Relaxed structures from a DFT study of an O vacancy near the interface of amorphous HfO2 on amorphous InGaZn4O7

They can include metastable forms and reference structures, such as a clean host or a free molecule. Learned potentials proposed many of the starting structures, and made any amorphous part.

A periodic cell (Ga22Hf80In22O313Zn88, charge +2), relaxed in HSE06:
525
Lattice="11 11 0 -11 11 0 0 0 26.5684" pbc="T T T"
O -6.567 8.605 0.137
O 4.393 8.585 0.09
O 0.012 18.154 0.492
O 2.954 6.455 0.635
O -0.039 7.11 0.562
O 2.976 17.477 0.618
In 1.441 2.546 0.843
O -1.285 20.507 0.778
O -4.18 8.949 0.91
O 6.766 8.94 0.904
O -1.277 9.482 0.897
In 1.48 13.479 0.868
Zn -3.621 7.072 1.109
O -9.085 10.006 1.143
Zn 0.154 10.78 1.052
Zn -3.645 18.087 1.082
Zn 0.075 21.827 1.165
O -4.83 5.539 1.308
O -4.819 16.541 1.309
O 1.305 4.49 1.445
Zn 2.867 8.352 1.404
O 1.885 9.963 1.401
Zn -5.051 12.781 1.4
Zn 5.886 12.767 1.421
Zn -8.07 8.372 1.452
O 5.157 10.949 1.503
O 1.305 15.449 1.492
In -2.993 10.497 1.606
In 7.957 10.483 1.565
O -5.76 10.954 1.554
Zn 4.429 6.019 1.966
O -0.126 12.569 2.034
Zn 4.43 17.017 1.977
O -0.139 1.58 2.07
Zn -7.621 11.103 2.097
Zn -0.822 18.867 2.143
Zn -0.825 7.907 2.198
Zn 3.318 11.044 2.166
O -3.167 12.422 2.311
O 7.821 12.402 2.29
O -8.387 12.857 2.435
Zn -5.418 9.107 2.51
Zn 5.53 9.129 2.499
O 2.633 12.849 2.492
O -5.605 14.22 2.542
O 5.392 14.224 2.56
O -2.111 4.105 2.696
Zn -4.091 4.361 2.706
O -2.1 15.114 2.686
Zn -4.085 15.354 2.703
Ga -1.721 2.347 2.808
O -2.562 7.224 2.79
Ga -1.684 13.355 2.782
O -2.55 18.232 2.757
O -6.774 7.812 2.871
O 4.217 7.801 2.856
Zn 1.486 5.182 3.198
Zn 1.481 16.163 3.236
O 3.468 5.414 3.605
O -3.943 9.934 3.587
O 7.046 9.935 3.56
O 3.463 16.42 3.608
O 0.118 17.511 3.63
Zn 0.992 1.857 3.741
O 0.123 6.498 3.665
Zn 0.996 12.843 3.738
In -7.255 14.207 3.709
In 3.749 14.204 3.737
O -0.731 9.165 3.932
O -0.715 20.191 3.851
O -7.055 10.598 3.971
O 3.985 10.57 4.014
In -1.956 5.691 4.134
In -1.957 16.693 4.124
O 1.742 3.533 4.416
Zn 8.22 8.666 4.415
Zn -5.238 11.218 4.369
Zn 5.783 11.213 4.395
O 1.746 14.529 4.446
O -1.048 1.878 4.531
Zn -2.766 8.673 4.458
O -1.024 12.878 4.515
O 2.182 19.361 4.548
O -3.913 4.874 4.622
Ga 3.625 7.045 4.598
O 2.194 8.348 4.592
O -3.91 15.872 4.618
Ga 3.604 18.035 4.625
Zn -0.848 10.938 4.745
Zn 10.14 10.938 4.738
Ga 0.394 18.96 4.748
Ga 0.41 7.94 4.784
O -5.982 13.08 5.019
O 5.031 13.075 5.033
O -9.732 11.305 5.096
O 1.282 11.3 5.108
Ga -8.267 10.034 5.164
Ga 2.741 10.025 5.183
Zn -4.63 14.363 5.505
Zn 6.376 14.364 5.51
O -2.706 18.185 5.649
O -2.717 7.18 5.678
O -5.944 7.398 5.686
O 5.065 7.395 5.683
Zn 1.059 4.685 5.906
O -0.946 4.958 5.864
Zn 1.059 15.683 5.925
O -0.941 15.963 5.854
Zn -1.426 3.067 6.125
Zn -4.476 6.146 6.083
O -2.102 10.408 6.119
O 8.899 10.395 6.108
Zn -1.426 14.064 6.109
Zn -4.474 17.142 6.084
O 2.4 17.104 6.247
O 2.392 6.086 6.266
O -4.994 10.86 6.364
O 6.02 10.851 6.379
O 0.083 18.94 6.549
O 0.087 7.926 6.584
Ga 1.189 1.35 6.656
Zn -5.631 8.989 6.747
Ga 1.193 12.348 6.662
O -3.227 13.422 6.738
O 7.777 13.419 6.745
Zn 5.365 8.981 6.758
Zn -6.323 12.327 6.763
Zn 4.682 12.31 6.77
O 0.486 3.002 6.926
O -7.705 9.496 6.869
O 3.306 9.502 6.893
Ga -3.318 11.51 6.94
Ga 7.695 11.505 6.943
O 0.475 13.996 6.93
O -5.637 15.514 6.895
O 5.364 15.522 6.894
In -1.532 6.564 7.331
In -1.534 17.573 7.319
Zn -0.806 9.564 7.372
O -8.142 12.118 7.392
O 2.862 12.127 7.406
Zn -0.799 20.569 7.372
Zn 3.71 5.303 7.5
Zn 3.713 16.309 7.497
Zn 1.993 18.674 7.542
Zn 1.995 7.657 7.562
O 0.099 0.314 7.712
O 0.11 11.301 7.718
O -3.36 5.526 7.995
O -3.366 16.538 7.983
O -4.656 8.348 8.355
O 6.347 8.346 8.362
In -4.422 14.673 8.435
In 6.582 14.669 8.431
Ga -8.327 10.463 8.466
Ga 2.67 10.46 8.478
O -5.764 13.034 8.504
O 5.248 13.03 8.501
Zn 0.653 3.898 8.729
O -0.323 5.575 8.745
O -3.315 11.266 8.75
Zn 0.644 14.893 8.729
O -0.317 16.581 8.73
O -1.598 19.39 8.745
O -1.61 8.393 8.752
O 1.46 9.095 8.842
O 7.709 11.263 8.75
O 1.452 20.105 8.82
O 2.619 4.156 8.914
O 3.496 6.899 8.854
O 2.613 15.158 8.891
O 3.483 17.904 8.851
Zn -7.674 13.362 9.225
Zn 3.327 13.364 9.208
Ga 0.258 0.928 9.449
Zn -6.363 8.357 9.455
Zn 4.637 8.358 9.475
Ga 0.249 11.925 9.453
In -4.25 6.463 9.61
O -6.805 10.251 9.595
O 4.196 10.255 9.606
Zn -5.258 11.54 9.61
Zn 5.747 11.538 9.612
In -4.253 17.471 9.611
O -0.286 2.598 9.827
In 7.713 9.35 9.8
In -3.297 9.352 9.799
O -8.94 11.779 9.826
O 2.051 11.78 9.83
O -0.302 13.597 9.821
O -5.641 15.912 10.039
O 5.35 15.914 10.026
In -0.073 8.946 10.287
In -0.057 19.944 10.289
O -0.887 10.877 10.387
O 10.135 10.875 10.389
Zn -2.753 12.363 10.437
Zn 8.256 12.367 10.433
O -3.636 14.135 10.408
O 7.367 14.137 10.406
In 3.3 16.519 10.448
In 3.312 5.522 10.463
Ga -0.729 5.93 10.474
Ga -0.718 16.933 10.463
O -4.937 7.991 10.85
O -2.575 6.128 10.891
O 6.077 8.004 10.859
O -2.566 17.129 10.877
O 4.073 13.105 11.038
O 0.506 7.142 11.078
O -4.103 10.991 11.096
O 6.914 10.989 11.086
O -6.926 13.094 11.06
O 0.527 18.136 11.072
Zn -5.433 14.363 11.376
Zn 5.568 14.365 11.359
O -2.084 8.875 11.49
In -7.664 10.989 11.538
In 3.327 10.998 11.533
O -2.058 19.874 11.487
Zn -2.579 4.28 11.644
Zn -2.574 15.281 11.637
O -0.577 4.566 11.726
O -0.578 15.572 11.719
Zn -0.227 2.636 11.783
Zn -0.236 13.642 11.777
O -9.395 9.823 11.943
O 1.59 9.834 11.941
O 3.703 6.959 12.03
O 2.314 4.619 12.099
O 2.296 15.616 12.071
O 3.708 17.916 12.074
Zn 2.046 7.981 12.158
Zn -1.591 10.628 12.238
Zn 9.431 10.63 12.235
Zn 2.056 18.971 12.181
O -1.926 12.614 12.292
O 9.085 12.614 12.288
Zn -8.247 13.68 12.42
Zn 2.75 13.691 12.402
Ga -5.83 7.956 12.544
Zn -2.697 18.394 12.542
Zn -2.721 7.401 12.558
Ga 5.164 7.968 12.559
O -6.302 9.731 12.587
O 4.711 9.758 12.589
Zn -4.653 10.795 12.945
Zn 6.374 10.796 12.932
O 1.021 1.843 13.004
O 1.02 12.855 12.98
Zn 0.562 5.464 13.076
Zn 0.544 16.476 13.084
O -5.859 15.025 13.184
O 5.144 15.027 13.163
O 6.537 7.044 13.414
O -4.487 7.054 13.445
O 3.718 11.965 13.448
O -7.272 11.937 13.479
O -2.828 4.121 13.57
O -2.819 15.115 13.566
Zn 3.485 16.143 13.597
Zn 3.478 5.097 13.663
Zn -9.947 10.878 13.706
Zn 1.027 10.881 13.692
O 1.383 7.142 13.771
O -4.473 12.628 13.794
O 6.544 12.627 13.769
O 1.384 18.149 13.792
O -1.472 6.688 13.895
O -0.824 9.994 13.884
Ga -2.748 13.285 13.851
Ga 8.267 13.29 13.851
O -1.45 17.672 13.89
O -0.793 21 13.884
Zn -4.525 5.104 13.995
Zn -4.509 16.101 13.973
Zn -0.267 8.146 14.315
O -3.885 9.618 14.318
O 7.167 9.603 14.279
Zn -0.264 19.144 14.337
O 2.954 3.204 14.419
O 2.959 14.223 14.416
Zn -6.941 10.272 14.636
Zn 4.069 10.283 14.599
O -0.073 4.297 14.653
O 4.506 8.212 14.718
Hf -6.197 13.235 14.71
Hf 4.812 13.249 14.661
O -0.072 15.283 14.653
O -6.518 8.248 14.788
O -8.845 9.756 14.938
O 2.18 9.757 14.898
Hf 1.125 2.716 14.999
Hf 1.136 13.705 14.98
O -1.744 12.534 15.189
O 9.3 12.552 15.178
Hf -1.735 5.283 15.351
Hf 2.566 7.741 15.407
Hf -2.3 10.355 15.38
Hf 8.735 10.353 15.366
Hf -1.721 16.275 15.361
O 3.106 16.779 15.413
O 3.082 5.779 15.468
Hf 6.504 7.863 15.503
Hf 2.555 18.732 15.454
O -3.757 5.923 15.633
Hf -4.544 7.866 15.568
O 0.944 11.879 15.606
O -3.733 16.913 15.612
O -10.034 11.908 15.679
O 4.769 11.706 16.006
O 5.12 14.785 16.021
O 0.628 7.99 16.145
O -2.572 8.379 16.129
O -6.243 11.704 16.06
O -5.902 14.788 16.058
O -2.532 19.362 16.099
O -2.812 3.793 16.247
O 0.615 18.964 16.175
O -2.811 14.788 16.255
O 7.527 11.488 16.532
O -0.784 10.029 16.621
O -3.492 11.468 16.595
O -0.778 21.023 16.634
O 1.834 3.334 16.823
O 1.827 14.311 16.814
Hf -9.72 10.297 16.897
Hf 1.282 10.278 16.853
O 5.388 6.568 17.014
O 5.871 9.113 16.987
Hf 3.381 4.661 17.147
O -1.186 6.056 17.132
O -5.656 6.569 17.051
O -5.168 9.092 17.093
Hf 3.395 15.613 17.057
O -8.151 8.771 17.243
O 2.892 8.752 17.192
Hf -2.286 13.076 17.224
Hf 8.723 13.09 17.212
O -1.198 17.04 17.162
Hf -4.418 4.732 17.384
Hf -0.944 8.069 17.429
Hf -4.409 15.73 17.37
Hf -0.945 19.058 17.455
Hf 5.844 11.075 17.647
Hf -5.185 11.053 17.715
O -0.759 3.534 18.061
O 1.924 11.686 18.079
O -0.759 14.509 18.062
Hf 4.484 7.933 18.168
O -9.081 11.667 18.19
O -0.859 1.061 18.294
Hf -6.593 7.909 18.253
O -0.881 12.039 18.317
O 7.216 13.85 18.313
O 2.93 17.18 18.254
O 3.001 6.236 18.386
O -3.754 13.863 18.352
Hf 0.896 2.32 18.5
Hf 0.9 13.293 18.509
O 4.857 15.244 18.487
O -6.105 15.28 18.504
O 0.305 9.382 18.632
O 0.27 20.427 18.67
O -3.319 5.817 18.753
O -3.335 16.828 18.795
O -2.245 8.653 18.932
O -2.286 19.667 18.914
O -6.377 9.89 19.029
O 4.735 9.873 18.955
O 7.496 11.274 18.989
O -3.54 11.24 19.054
O 2.325 3.798 19.212
Hf -1.444 5.115 19.186
O 5.078 12.472 19.207
O 2.295 14.764 19.237
Hf -1.472 16.058 19.2
O -5.898 12.472 19.257
O 0.327 6.834 19.372
O 0.355 17.906 19.405
Hf 9.375 10.608 19.549
Hf -1.652 10.589 19.569
O -5.344 7.42 19.838
O 5.612 7.427 19.844
Hf 1.878 16.675 20.026
Hf 1.847 5.647 20.121
Hf -6.792 14.228 20.071
Hf 4.159 14.2 20.072
Hf -3.335 7.666 20.293
Hf -3.814 12.955 20.331
Hf 7.177 12.963 20.274
Hf -3.341 18.649 20.273
Hf 1.116 19.767 20.345
O -2.395 3.632 20.357
Hf 1.045 8.721 20.352
O -2.363 14.614 20.406
O 0.562 2.082 20.512
Hf 4.348 10.943 20.55
O 0.634 12.946 20.518
O 2.864 18.589 20.451
O 2.396 10.248 20.567
Hf -6.661 10.952 20.647
O -0.057 15.633 20.707
O -0.096 4.675 20.762
O 2.707 7.514 20.755
O 8.955 12.105 20.843
O -2.015 6.389 20.939
O -2.036 12.089 20.859
O -1.954 17.429 20.936
O -8.595 10.246 21.014
O -0.07 21.411 21.04
O -0.13 10.29 21.058
O -5.101 14.403 21.117
O 5.868 14.37 21.107
O 3.316 12.622 21.188
O -7.671 12.69 21.162
O 3.566 15.994 21.169
O 3.535 4.893 21.257
O -2.649 9.493 21.309
O 8.413 9.507 21.288
O 6.158 11.493 21.409
O -4.859 11.49 21.473
Hf -0.98 13.671 21.55
Hf -1.088 2.754 21.58
Hf -6.293 7.371 21.663
Hf 4.702 7.383 21.693
Hf 1.577 11.65 21.835
O -6.252 9.401 21.945
O 4.711 9.435 21.91
Hf -9.447 11.915 21.851
O -0.023 7.93 22.071
O 6.737 8.004 22.146
O 0.179 19.184 22.103
O -4.268 7.942 22.171
O 1.376 16.964 22.278
O 1.397 5.824 22.376
Hf -0.759 16.774 22.426
Hf -0.781 5.881 22.473
O -5.254 5.857 22.635
O 5.798 5.895 22.622
Hf -4.373 9.992 22.723
Hf 6.587 10.046 22.724
O -3.178 13.496 22.682
O 7.874 13.542 22.67
Hf 9.852 9.955 22.769
Hf -1.103 9.821 22.861
O -0.152 12.145 22.931
Hf 6.526 15.048 22.946
O -0.226 1.112 22.975
O 1.756 2.938 22.964
O 1.615 9.705 23.033
O 1.767 14.329 23.034
Hf -4.454 15.062 22.97
Hf 3.005 15.743 23.126
O -0.665 3.905 23.228
Hf 2.867 4.508 23.151
O -0.713 14.893 23.168
O 3.515 18.175 23.297
O -2.703 5.457 23.427
O 3.599 7.269 23.391
Hf 1.582 7.671 23.43
O -2.697 16.487 23.428
O -2.698 10.848 23.584
O 8.27 10.913 23.58
O -6.377 14.466 23.631
O 4.612 14.49 23.635
Hf 1.448 18.588 23.587
O -2.135 8.223 23.784
O -8.67 11.497 23.784
O 2.31 11.994 23.802
O -2.14 19.353 23.801
Hf -3.867 7.041 24.094
Hf -3.858 18.084 24.07
O 5.717 11.591 24.205
O -5.262 11.548 24.261
Hf 0.417 2.393 24.546
O 0.002 6.7 24.5
O -4.924 8.847 24.515
O 6.088 8.892 24.491
Hf 0.568 13.447 24.485
O -0.107 17.653 24.456
O 0.147 20.468 24.464
Hf -3.214 12.495 24.64
Hf 7.678 12.512 24.672
O -0.233 9.669 24.768
Hf 4.027 12.885 24.841
O 2.375 16.765 24.84
Zn -1.88 4.146 24.893
O 2.511 5.564 24.861
Hf -6.882 12.849 24.859
O 7.159 14.582 24.947
Zn -1.848 15.129 24.898
Hf 1.831 10.395 25.027
O -3.798 14.572 24.963
O -1.439 13.089 25.09
O 2.37 19.507 25.129
O -1.532 2.104 25.161
O -5.393 6.086 25.233
O 5.656 6.127 25.238
O 2.137 8.353 25.267
Hf -9.053 10.443 25.441
O 2.361 2.732 25.522
Hf 3.926 7.106 25.457
Hf -7.048 7.159 25.456
O 2.408 13.916 25.634
Hf -1.145 19.137 25.601
Hf -1.13 8.079 25.656
O 3.667 11.01 25.724
O -0.011 15.096 25.728
O 0.005 4.074 25.756
O -2.786 6.961 25.906
O -7.231 11.118 25.938
O -2.747 18.005 25.891
O 0.679 0.894 26.118
Hf -5.36 10.157 26.084
Hf 5.544 10.16 26.051
O 0.826 11.877 26.055
O -3.682 11.391 26.332
O 7.263 11.362 26.311
O -5.869 13.61 26.34
O 5.132 13.561 26.343
Zn -5.053 15.409 26.254
Zn 5.903 15.377 26.269
Hf 1.098 5.658 26.372
Hf 1.095 16.593 26.442
